Relaxed structures from a DFT study of interstitial N in HfO2 (P21/c)

They can include metastable forms, forms that only their symmetry keeps from distorting, and reference structures, such as a clean host or a free molecule. Many lattices were held, and may come from another functional. Learned potentials proposed many of the starting structures, and made any amorphous part.

A supercell with the defect (32 Hf, 1 N and 64 O atoms, charge +1), relaxed in r2SCAN:
97
Lattice="1.7293 0 -10.4475 9.3624 0 5.2101 -5.1136 -10.3633 0.0068" pbc="T T T"
O -1.413 -8.44 -9.448
Hf 0.368 -2.404 -9.372
Hf -2.551 -10.238 -8.876
O -0.988 -6.223 -8.65
O 4.378 -0.783 -8.717
N -1.231 -7.591 -8.194
O 1.137 -9.087 -7.946
O 1.019 -3.869 -7.949
O 1.478 -6.512 -7.74
O 1.538 -1.353 -7.741
O 3.326 -4.343 -7.015
O -1.818 -9.651 -6.944
Hf 5.064 -5.396 -6.775
Hf 5.097 -0.219 -6.76
Hf -0.007 -5.348 -6.692
Hf -2.841 -7.957 -6.371
Hf 2.195 -8.005 -6.313
Hf 2.196 -2.802 -6.304
Hf 7.293 -2.822 -6.334
O 3.913 -6.927 -6.057
O 3.939 -1.771 -6.077
O -1.232 -6.768 -5.926
O 0.605 -9.096 -5.351
O 5.813 -9.119 -5.337
O 0.618 -3.922 -5.326
O 5.689 -3.907 -5.344
O 1.127 -6.429 -5.115
O 6.192 -6.415 -5.139
O 6.224 -1.252 -5.129
O 1.123 -1.243 -5.115
O -2.174 -8.611 -4.416
O 2.929 -8.643 -4.423
O 8.045 -3.541 -4.45
O 2.905 -3.422 -4.4
Hf 4.639 -7.552 -4.145
Hf -0.453 -7.541 -4.114
Hf -0.437 -2.371 -4.127
Hf 4.629 -2.338 -4.148
Hf 1.754 -10.155 -3.704
Hf -3.356 -10.111 -3.708
Hf 1.759 -4.964 -3.684
Hf 6.717 -4.902 -3.724
O -1.649 -6.066 -3.368
O 3.474 -6.035 -3.439
O 8.589 -0.881 -3.432
O 3.484 -0.817 -3.437
O 5.306 -9.019 -2.752
O 0.195 -9.029 -2.716
O 0.181 -3.843 -2.715
O 5.253 -3.809 -2.724
O 0.679 -6.514 -2.499
O 5.734 -6.466 -2.511
O 0.703 -1.327 -2.496
O 5.794 -1.327 -2.517
O 7.623 -4.293 -1.878
O 2.51 -9.502 -1.814
O 2.478 -4.332 -1.784
O -2.628 -9.476 -1.727
Hf -0.897 -5.404 -1.515
Hf 4.209 -5.395 -1.507
Hf 4.218 -0.218 -1.535
Hf 9.343 -0.199 -1.529
Hf 1.346 -7.995 -1.108
Hf 1.322 -2.808 -1.09
Hf 6.455 -2.795 -1.096
O 3.051 -6.919 -0.829
O 3.062 -1.744 -0.835
O 8.172 -1.71 -0.809
O -2.052 -6.918 -0.747
O -0.239 -9.115 -0.107
O 4.887 -9.087 -0.139
O -0.246 -3.935 -0.103
O 4.877 -3.909 -0.116
O 0.295 -6.43 0.111
O 5.358 -6.426 0.096
O 0.227 -1.283 0.119
O 5.375 -1.253 0.092
O 2.07 -8.646 0.798
O 7.208 -3.473 0.778
O 2.057 -3.423 0.832
Hf -1.154 -7.629 1.081
Hf 3.805 -7.561 1.055
Hf 3.803 -2.372 1.068
Hf 0.941 -10.185 1.53
Hf 6.016 -4.961 1.505
Hf 0.9 -4.949 1.516
O 2.616 -6.043 1.783
O 7.755 -0.886 1.813
O 4.441 -9.017 2.485
O 4.428 -3.861 2.489
O 4.926 -6.516 2.706
O 4.927 -1.365 2.699
O 1.67 -9.51 3.435
O 6.746 -4.316 3.403
Hf 8.495 -0.225 3.701
Hf 5.552 -7.924 4.094
O 7.285 -1.737 4.405

A supercell with the defect (32 Hf, 1 N and 64 O atoms, charge +1), relaxed in HSE06:
97
Lattice="1.7293 0 -10.4475 9.3624 0 5.2101 -5.1136 -10.3633 0.0068" pbc="T T T"
O -1.423 -8.418 -9.424
Hf -2.553 -10.244 -8.869
O 4.372 -0.795 -8.705
O -1.003 -6.245 -8.643
N -1.235 -7.595 -8.206
O 1.147 -9.087 -7.951
O 1.03 -3.87 -7.956
O 1.464 -6.51 -7.734
O 1.53 -1.349 -7.734
O 3.337 -4.327 -7.033
O -1.818 -9.656 -6.95
Hf 5.06 -5.397 -6.777
Hf 5.094 -0.222 -6.759
Hf -0.01 -5.347 -6.69
Hf -2.824 -7.959 -6.378
Hf 2.199 -8.007 -6.312
Hf 2.201 -2.803 -6.303
Hf 7.298 -2.823 -6.336
O 3.933 -1.762 -6.062
O 3.9 -6.91 -6.039
O -1.236 -6.756 -5.915
O 0.617 -9.096 -5.358
O 5.702 -3.906 -5.352
O 5.833 -9.122 -5.345
O 0.628 -3.921 -5.334
O 1.117 -6.429 -5.107
O 6.178 -6.415 -5.137
O 6.214 -1.253 -5.122
O 1.114 -1.244 -5.107
O 8.053 -3.553 -4.467
O 2.942 -8.661 -4.443
O -2.161 -8.622 -4.433
O 2.916 -3.438 -4.416
Hf 9.725 -2.404 -4.162
Hf 4.636 -7.551 -4.146
Hf -0.456 -7.538 -4.115
Hf -0.44 -2.37 -4.127
Hf 4.627 -2.338 -4.148
Hf 1.759 -10.156 -3.703
Hf -3.35 -10.108 -3.71
Hf 1.765 -4.964 -3.682
Hf 6.723 -4.902 -3.727
O -1.658 -6.081 -3.352
O 3.464 -6.054 -3.42
O 8.58 -0.896 -3.413
O 3.476 -0.83 -3.423
O 5.315 -9.021 -2.761
O 0.208 -9.029 -2.722
O 0.194 -3.845 -2.722
O 5.265 -3.811 -2.733
O 0.669 -6.512 -2.491
O 5.731 -6.465 -2.508
O 0.693 -1.326 -2.488
O 5.785 -1.325 -2.51
O 7.635 -4.28 -1.896
O 2.521 -9.485 -1.831
O 2.492 -4.316 -1.8
O -2.619 -9.461 -1.739
Hf -0.902 -5.405 -1.514
Hf 4.209 -5.397 -1.507
Hf 4.215 -0.217 -1.535
Hf 9.339 -0.197 -1.527
Hf 1.35 -7.995 -1.107
Hf 1.327 -2.809 -1.091
Hf 6.462 -2.795 -1.097
O 3.041 -6.903 -0.813
O 3.055 -1.729 -0.821
O 8.162 -1.693 -0.791
O -2.058 -6.91 -0.734
O -0.234 -9.109 -0.11
O 4.9 -9.085 -0.146
O -0.235 -3.934 -0.11
O 4.89 -3.905 -0.125
O 0.286 -6.432 0.12
O 5.347 -6.424 0.102
O 0.215 -1.286 0.128
O 5.367 -1.252 0.098
O 2.082 -8.665 0.778
O 7.22 -3.489 0.76
O 2.069 -3.438 0.814
Hf -1.156 -7.629 1.085
Hf 3.803 -7.562 1.052
Hf 3.802 -2.37 1.065
Hf 0.947 -10.184 1.531
Hf 6.022 -4.96 1.503
Hf 0.905 -4.947 1.515
O 2.606 -6.06 1.8
O 7.745 -0.904 1.831
O 4.454 -9.017 2.476
O 4.44 -3.864 2.48
O 4.918 -6.516 2.714
O 4.917 -1.365 2.705
O 1.684 -9.493 3.416
O 6.757 -4.301 3.386
Hf 8.493 -0.226 3.702
Hf 5.555 -7.92 4.092
O 7.275 -1.721 4.423

A supercell with the defect (32 Hf, 1 N and 64 O atoms, charge +1), relaxed in PBEsol:
97
Lattice="1.7293 0 -10.4475 9.3624 0 5.2101 -5.1136 -10.3633 0.0068" pbc="T T T"
O -1.421 -8.432 -9.438
Hf 0.368 -2.399 -9.371
Hf -2.553 -10.237 -8.875
O 4.377 -0.785 -8.715
O -0.998 -6.231 -8.642
N -1.233 -7.59 -8.189
O 1.135 -9.087 -7.942
O 1.021 -3.866 -7.947
O 1.478 -6.511 -7.739
O 1.537 -1.353 -7.742
O 3.329 -4.343 -7.017
O -1.815 -9.654 -6.948
Hf 5.066 -5.401 -6.776
Hf 5.101 -0.224 -6.76
Hf -0.002 -5.351 -6.691
Hf -2.836 -7.961 -6.376
Hf 2.193 -8.009 -6.314
Hf 2.194 -2.806 -6.304
Hf 7.291 -2.828 -6.335
O 3.911 -6.927 -6.055
O 3.936 -1.769 -6.074
O -1.231 -6.768 -5.927
O 0.607 -9.098 -5.347
O 5.816 -9.122 -5.336
O 0.619 -3.923 -5.322
O 5.687 -3.905 -5.346
O 1.128 -6.428 -5.114
O 6.192 -6.413 -5.143
O 6.224 -1.252 -5.131
O 1.123 -1.241 -5.116
O 8.046 -3.542 -4.451
O -2.168 -8.612 -4.422
O 2.932 -8.642 -4.425
O 2.908 -3.422 -4.402
Hf -0.449 -7.537 -4.114
Hf 4.642 -7.548 -4.146
Hf -0.434 -2.365 -4.127
Hf 4.631 -2.333 -4.148
Hf 1.751 -10.15 -3.704
Hf -3.357 -10.105 -3.709
Hf 1.758 -4.959 -3.683
Hf 6.713 -4.897 -3.725
O -1.65 -6.067 -3.367
O 3.473 -6.035 -3.436
O 8.588 -0.879 -3.43
O 3.481 -0.817 -3.435
O 5.307 -9.018 -2.752
O 0.196 -9.027 -2.714
O 0.181 -3.843 -2.712
O 5.252 -3.807 -2.722
O 0.679 -6.514 -2.499
O 5.738 -6.467 -2.516
O 0.703 -1.328 -2.498
O 5.793 -1.328 -2.519
O 7.627 -4.293 -1.881
O 2.511 -9.502 -1.815
O 2.482 -4.331 -1.786
O -2.626 -9.474 -1.732
Hf -0.895 -5.41 -1.512
Hf 4.212 -5.4 -1.507
Hf 4.219 -0.223 -1.534
Hf 9.346 -0.202 -1.528
Hf 1.343 -7.999 -1.107
Hf 1.319 -2.813 -1.091
Hf 6.455 -2.8 -1.097
O 3.049 -6.919 -0.828
O 3.059 -1.743 -0.834
O 8.171 -1.709 -0.807
O -2.055 -6.921 -0.743
O -0.239 -9.117 -0.104
O 4.889 -9.086 -0.139
O -0.246 -3.936 -0.101
O 4.879 -3.91 -0.115
O 0.294 -6.429 0.11
O 5.36 -6.425 0.092
O 0.226 -1.285 0.118
O 5.375 -1.252 0.09
O 2.071 -8.645 0.797
O 7.212 -3.473 0.777
O 2.059 -3.424 0.828
Hf -1.155 -7.627 1.084
Hf 3.808 -7.557 1.054
Hf 3.805 -2.368 1.067
Hf 0.94 -10.18 1.529
Hf 6.016 -4.956 1.503
Hf 0.898 -4.945 1.515
O 2.614 -6.044 1.783
O 7.753 -0.886 1.815
O 4.441 -9.016 2.486
O 4.43 -3.861 2.489
O 4.926 -6.518 2.703
O 4.927 -1.367 2.697
O 1.672 -9.51 3.433
O 6.748 -4.318 3.402
Hf 8.497 -0.23 3.701
Hf 5.548 -7.928 4.093
O 7.283 -1.737 4.406

A supercell with the defect (32 Hf, 1 N and 64 O atoms, charge +1), relaxed in RPBE:
97
Lattice="1.7293 0 -10.4475 9.3624 0 5.2101 -5.1136 -10.3633 0.0068" pbc="T T T"
O -1.413 -8.441 -9.448
Hf 0.371 -2.403 -9.374
Hf -2.55 -10.236 -8.879
O -0.976 -6.213 -8.665
O 4.4 -0.746 -8.749
N -1.227 -7.588 -8.191
O 1.128 -9.083 -7.936
O 1.002 -3.866 -7.943
O 1.55 -1.361 -7.751
O 1.498 -6.512 -7.747
O 3.301 -4.382 -6.978
O -1.834 -9.668 -6.917
Hf 5.068 -5.395 -6.774
Hf 5.1 -0.215 -6.763
Hf -0.003 -5.351 -6.693
Hf -2.849 -7.954 -6.365
Hf 2.192 -8.003 -6.313
Hf 2.192 -2.803 -6.305
Hf 7.288 -2.822 -6.333
O 3.94 -6.966 -6.094
O 3.959 -1.801 -6.113
O -1.227 -6.777 -5.931
O 0.588 -9.097 -5.342
O 5.798 -9.119 -5.325
O 0.605 -3.927 -5.315
O 5.67 -3.909 -5.336
O 1.143 -6.427 -5.124
O 6.209 -6.41 -5.147
O 1.138 -1.238 -5.127
O 6.239 -1.248 -5.14
O -2.194 -8.584 -4.385
O 2.904 -8.604 -4.387
O 8.03 -3.521 -4.422
O 2.882 -3.385 -4.367
Hf 4.63 -2.337 -4.15
Hf 4.643 -7.553 -4.147
Hf -0.449 -7.541 -4.111
Hf -0.432 -2.37 -4.129
Hf 1.749 -10.154 -3.705
Hf -3.362 -10.112 -3.708
Hf 1.756 -4.963 -3.684
Hf 6.708 -4.902 -3.719
O 3.498 -5.994 -3.477
O 3.504 -0.786 -3.469
O 8.61 -0.847 -3.468
O -1.631 -6.038 -3.391
O 0.181 -9.027 -2.707
O 5.294 -9.017 -2.743
O 0.164 -3.839 -2.705
O 5.234 -3.804 -2.712
O 0.695 -6.519 -2.508
O 5.74 -6.471 -2.516
O 0.72 -1.331 -2.506
O 5.808 -1.333 -2.528
O 7.606 -4.317 -1.852
O 2.486 -9.54 -1.779
O -2.647 -9.506 -1.702
O 2.452 -4.367 -1.749
Hf -0.894 -5.403 -1.515
Hf 4.209 -5.394 -1.505
Hf 4.219 -0.221 -1.537
Hf 9.348 -0.2 -1.532
Hf 1.343 -7.997 -1.108
Hf 1.317 -2.807 -1.09
Hf 6.451 -2.796 -1.095
O 3.074 -6.956 -0.865
O 3.081 -1.778 -0.867
O -2.036 -6.943 -0.772
O 8.194 -1.744 -0.843
O -0.247 -9.127 -0.102
O 4.872 -9.09 -0.129
O -0.26 -3.938 -0.093
O 4.861 -3.914 -0.105
O 0.308 -6.424 0.1
O 5.372 -6.424 0.088
O 0.241 -1.277 0.109
O 5.389 -1.251 0.083
O 2.043 -8.606 0.837
O 7.188 -3.441 0.811
O 2.031 -3.383 0.87
Hf -1.146 -7.629 1.077
Hf 3.806 -7.56 1.056
Hf 3.803 -2.37 1.069
Hf 0.938 -10.186 1.53
Hf 6.012 -4.96 1.507
Hf 0.897 -4.947 1.519
O 2.639 -6.005 1.748
O 7.783 -0.845 1.777
O 4.425 -9.013 2.496
O 4.413 -3.855 2.499
O 4.939 -6.518 2.695
O 4.942 -1.367 2.689
O 6.722 -4.349 3.435
O 1.647 -9.547 3.473
Hf 8.499 -0.223 3.701
Hf 5.55 -7.927 4.091
O 7.307 -1.77 4.37
